Relaxed crystal structures

Nd2Pd3Sb4 (P63/mcm), relaxed in r2SCAN+rVV10:
{"group": "P6_3/mcm", "cell": {"a": 7.631, "c": 8.593}, "sites": [["Nd", "4d", "1/3", "2/3", 0], ["Pd", "6g", 0.2621, 0, 0.25], ["Sb", "2b", 0, 0, 0], ["Sb", "6g", 0.6092, 0, 0.25]]}

Nd2Pd3Sb4 (Pmma), relaxed in r2SCAN+rVV10:
{"group": "Pmma", "cell": {"a": 6.408, "b": 6.545, "c": 9.95}, "sites": [["Nd", "2e", 0.25, 0, 0.2505], ["Nd", "2f", 0.25, 0.5, 0.7612], ["Pd", "4g", 0, 0.2719, 0], ["Pd", "2e", 0.25, 0, 0.6222], ["Sb", "4h", 0, 0.2675, 0.5], ["Sb", "2e", 0.25, 0, 0.8825], ["Sb", "2f", 0.25, 0.5, 0.1596]]}

Nd2Pd3Sb4 (P21/m), relaxed in r2SCAN+rVV10:
{"group": "P2_1/m", "cell": {"a": 9.086, "b": 4.567, "c": 10.036, "beta": 89.78}, "sites": [["Nd", "2e", 0.1214, 0.25, 0.2475], ["Nd", "2e", 0.6309, 0.25, 0.2418], ["Pd", "2e", 0.3744, 0.25, 0.0113], ["Pd", "2e", 0.8594, 0.25, -0.0098], ["Pd", "2e", 0.1303, 0.25, 0.6137], ["Sb", "2e", 0.396, 0.25, 0.4918], ["Sb", "2e", 0.8556, 0.25, 0.5188], ["Sb", "2e", 0.1233, 0.25, 0.8721], ["Sb", "2e", 0.6129, 0.25, 0.8482]]}

Nd2Pd3Sb4 (Pnma), relaxed in r2SCAN+rVV10:
{"group": "Pnma", "cell": {"a": 16.594, "b": 4.573, "c": 10.99}, "sites": [["Nd", "4c", -0.0031, 0.25, 0.2473], ["Nd", "4c", 0.2539, 0.25, 0.425], ["Pd", "4c", 0.0707, 0.75, 0.0526], ["Pd", "4c", 0.1808, 0.25, 0.7301], ["Pd", "4c", 0.166, 0.25, 0.1399], ["Sb", "4c", 0.0584, 0.25, 0.5399], ["Sb", "4c", 0.0911, 0.25, 0.9267], ["Sb", "4c", 0.1556, 0.75, 0.2625], ["Sb", "4c", 0.1766, 0.75, 0.6091]]}

Nd2Pd3Sb4 (Pnma), relaxed in r2SCAN+rVV10:
{"group": "Pnma", "cell": {"a": 16.737, "b": 4.504, "c": 11.213}, "sites": [["Nd", "4c", 0.008, 0.25, 0.2421], ["Nd", "4c", 0.2526, 0.25, 0.4216], ["Pd", "4c", 0.0718, 0.75, 0.0419], ["Pd", "4c", 0.0862, 0.75, 0.4323], ["Pd", "4c", 0.1725, 0.25, 0.1136], ["Sb", "4c", 0.0726, 0.25, 0.5583], ["Sb", "4c", 0.0901, 0.25, 0.9105], ["Sb", "4c", 0.1687, 0.75, 0.2377], ["Sb", "4c", 0.1758, 0.75, 0.6409]]}

Nd2Pd3Sb4 (Cmce), relaxed in r2SCAN+rVV10:
{"group": "Cmce", "cell": {"a": 6.253, "b": 15.933, "c": 8.077}, "sites": [["Nd", "8f", 0, 0.1159, 0.5836], ["Pd", "4a", 0, 0, 0], ["Pd", "8e", 0.25, 0.2177, 0.25], ["Sb", "8e", 0.25, 0.0488, 0.25], ["Sb", "8f", 0, 0.1867, 0.9612]]}

Nd2Pd3Sb4 (P4/nmm), relaxed in r2SCAN+rVV10:
{"group": "P4/nmm", "origin": 2, "cell": {"a": 4.495, "c": 20.687}, "sites": [["Sb", "2a", 0.75, 0.25, 0], ["Sb", "2b", 0.75, 0.25, 0.5], ["Pd", "4f", 0.75, 0.25, 0.2387], ["Nd", "2c", 0.25, 0.25, 0.1196], ["Sb", "2c", 0.25, 0.25, 0.3051], ["Pd", "2c", 0.25, 0.25, 0.4291], ["Sb", "2c", 0.25, 0.25, 0.8353], ["Nd", "2c", 0.25, 0.25, 0.6392]]}

Nd2Pd3Sb4 (P21/m), relaxed in r2SCAN+rVV10:
{"group": "P2_1/m", "cell": {"a": 18.262, "b": 4.537, "c": 13.612, "beta": 132.32}, "sites": [["Nd", "2e", 0.9344, 0.25, 0.7421], ["Nd", "2e", 0.6821, 0.25, 0.7375], ["Nd", "2e", 0.1885, 0.25, 0.7481], ["Nd", "2e", 0.4336, 0.25, 0.7463], ["Pd", "2e", 0.1277, 0.25, 0.1221], ["Pd", "2e", 0.8584, 0.25, 0.113], ["Pd", "2e", 0.1872, 0.25, 0.5046], ["Pd", "2e", 0.4463, 0.25, 0.5027], ["Pd", "2e", 0.6888, 0.25, 0.4904], ["Pd", "2e", 0.927, 0.25, 0.4965], ["Sb", "2e", 0.6679, 0.25, -0.0025], ["Sb", "2e", 0.9384, 0.25, 0.0097], ["Sb", "2e", 0.2189, 0.25, 0.0257], ["Sb", "2e", 0.4402, 0.25, -0.0017], ["Sb", "2e", 0.2535, 0.25, 0.379], ["Sb", "2e", -0.0065, 0.25, 0.3702], ["Sb", "2e", 0.491, 0.25, 0.3506], ["Sb", "2e", 0.7311, 0.25, 0.3373]]}

Nd2Pd3Sb4 (P-4m2), relaxed in r2SCAN+rVV10:
{"group": "P-4m2", "cell": {"a": 4.548, "c": 10.501}, "sites": [["Pd", "1a", 0, 0, 0], ["Sb", "2g", 0, 0.5, 0.1191], ["Pd", "2g", 0, 0.5, 0.3655], ["Nd", "2g", 0, 0.5, 0.7742], ["Sb", "1c", 0.5, 0.5, 0.5], ["Sb", "1d", 0, 0, 0.5]]}

Nd2Pd3Sb4 (Pnma), relaxed in r2SCAN+rVV10:
{"group": "Pnma", "cell": {"a": 16.242, "b": 4.559, "c": 11.287}, "sites": [["Nd", "4c", -0.0042, 0.25, 0.242], ["Nd", "4c", 0.2431, 0.25, 0.4083], ["Pd", "4c", 0.0568, 0.75, 0.037], ["Pd", "4c", 0.1873, 0.25, 0.7281], ["Pd", "4c", 0.0934, 0.75, 0.454], ["Sb", "4c", 0.0688, 0.25, 0.5652], ["Sb", "4c", 0.1074, 0.25, 0.9342], ["Sb", "4c", 0.1458, 0.75, 0.2354], ["Sb", "4c", 0.216, 0.75, 0.6158]]}

Nd2Pd3Sb4 (P21/m), relaxed in r2SCAN+rVV10:
{"group": "P2_1/m", "cell": {"a": 9.085, "b": 4.561, "c": 11.049, "beta": 114.46}, "sites": [["Nd", "2e", 0.9953, 0.25, 0.7457], ["Nd", "2e", 0.4975, 0.25, 0.7438], ["Pd", "2e", 0.125, 0.25, 0.5047], ["Pd", "2e", 0.6358, 0.25, 0.4958], ["Pd", "2e", 0.1856, 0.25, 0.1142], ["Sb", "2e", 0.3927, 0.25, 0.994], ["Sb", "2e", 0.8639, 0.25, 0.0173], ["Sb", "2e", 0.313, 0.25, 0.3713], ["Sb", "2e", 0.8048, 0.25, 0.3481]]}

Nd2Pd3Sb4 (P4mm), relaxed in r2SCAN+rVV10:
{"group": "P4mm", "cell": {"a": 4.52, "c": 10.237}, "sites": [["Sb", "2c", 0.5, 0, 0], ["Pd", "1a", 0, 0, 0.1381], ["Sb", "1a", 0, 0, 0.3882], ["Pd", "2c", 0.5, 0, 0.5222], ["Sb", "1b", 0.5, 0.5, 0.6682], ["Nd", "1b", 0.5, 0.5, 0.2722], ["Nd", "1a", 0, 0, 0.7553]]}

Nd2Pd3Sb4 (P21/m), relaxed in r2SCAN+rVV10:
{"group": "P2_1/m", "cell": {"a": 18.288, "b": 4.541, "c": 10.997, "beta": 114.18}, "sites": [["Nd", "2e", 0.8715, 0.25, 0.7417], ["Nd", "2e", 0.1233, 0.25, 0.7438], ["Nd", "2e", 0.6208, 0.25, 0.7407], ["Nd", "2e", 0.3765, 0.25, 0.7482], ["Pd", "2e", 0.9612, 0.25, 0.1178], ["Pd", "2e", 0.228, 0.25, 0.1174], ["Pd", "2e", 0.1883, 0.25, 0.507], ["Pd", "2e", 0.9232, 0.25, 0.4919], ["Pd", "2e", 0.6855, 0.25, 0.4918], ["Pd", "2e", 0.4436, 0.25, 0.5041], ["Sb", "2e", 0.3337, 0.25, 1.0052], ["Sb", "2e", 0.0703, 0.25, 0.0139], ["Sb", "2e", 0.7977, 0.25, 0.0203], ["Sb", "2e", 0.5572, 0.25, 0.9957], ["Sb", "2e", 0.0281, 0.25, 0.3754], ["Sb", "2e", 0.2829, 0.25, 0.3753], ["Sb", "2e", 0.7677, 0.25, 0.3367], ["Sb", "2e", 0.5255, 0.25, 0.349]]}

Nd2Pd3Sb4 (Pnma), relaxed in r2SCAN+rVV10:
{"group": "Pnma", "cell": {"a": 32.864, "b": 4.571, "c": 11.126}, "sites": [["Nd", "4c", 0.0002, 0.25, 0.2411], ["Nd", "4c", 0.1247, 0.25, 0.4127], ["Nd", "4c", 0.1267, 0.75, 0.9244], ["Nd", "4c", 0.2461, 0.25, 0.5755], ["Pd", "4c", 0.1562, 0.75, 0.2013], ["Pd", "4c", 0.2188, 0.25, 0.8938], ["Pd", "4c", 0.1699, 0.75, 0.6224], ["Pd", "4c", 0.1004, 0.25, 0.1333], ["Pd", "4c", 0.0776, 0.25, 0.7214], ["Pd", "4c", 0.0288, 0.75, 0.0393], ["Sb", "4c", 0.1582, 0.25, 0.7316], ["Sb", "4c", 0.18, 0.25, 0.1021], ["Sb", "4c", 0.1984, 0.75, 0.4036], ["Sb", "4c", 0.2317, 0.75, 0.7819], ["Sb", "4c", 0.0886, 0.75, 0.6027], ["Sb", "4c", 0.0744, 0.75, 0.2436], ["Sb", "4c", 0.0513, 0.25, 0.9406], ["Sb", "4c", 0.0273, 0.25, 0.5285]]}

Nd2Pd3Sb4 (Pcca), relaxed in r2SCAN+rVV10:
{"group": "Pcca", "cell": {"a": 6.394, "b": 20.186, "c": 6.397}, "sites": [["Nd", "4c", 0, 0.1187, 0.25], ["Nd", "4c", 0, 0.6215, 0.25], ["Pd", "4c", 0, 0.7969, 0.25], ["Pd", "4d", 0.25, 0, 0.0003], ["Pd", "4e", 0.25, 0.5, -0.0002], ["Sb", "4c", 0, 0.4285, 0.25], ["Sb", "4c", 0, 0.9278, 0.25], ["Sb", "8f", 0.1652, 0.2621, 0.4152]]}

Dy2Pd3Sb4 (P4mm), no spin, relaxed in r2SCAN+rVV10:
{"group": "P4mm", "cell": {"a": 4.443, "c": 10.146}, "sites": [["Sb", "2c", 0.5, 0, 0], ["Pd", "1a", 0, 0, 0.1458], ["Sb", "1a", 0, 0, 0.3938], ["Pd", "2c", 0.5, 0, 0.5325], ["Sb", "1b", 0.5, 0.5, 0.6851], ["Dy", "1b", 0.5, 0.5, 0.2788], ["Dy", "1a", 0, 0, 0.7569]]}

Dy2Pd3Sb4 (P4bm), no spin, relaxed in r2SCAN+rVV10:
{"group": "P4bm", "cell": {"a": 6.355, "c": 9.81}, "sites": [["Dy", "2a", 0, 0, 0], ["Dy", "2b", 0.5, 0, 0.476], ["Pd", "2a", 0, 0, 0.6454], ["Pd", "4c", 0.2502, 0.7502, 0.2381], ["Sb", "2a", 0, 0, 0.3825], ["Sb", "2b", 0.5, 0, 0.0851], ["Sb", "4c", 0.335, 0.835, 0.7654]]}
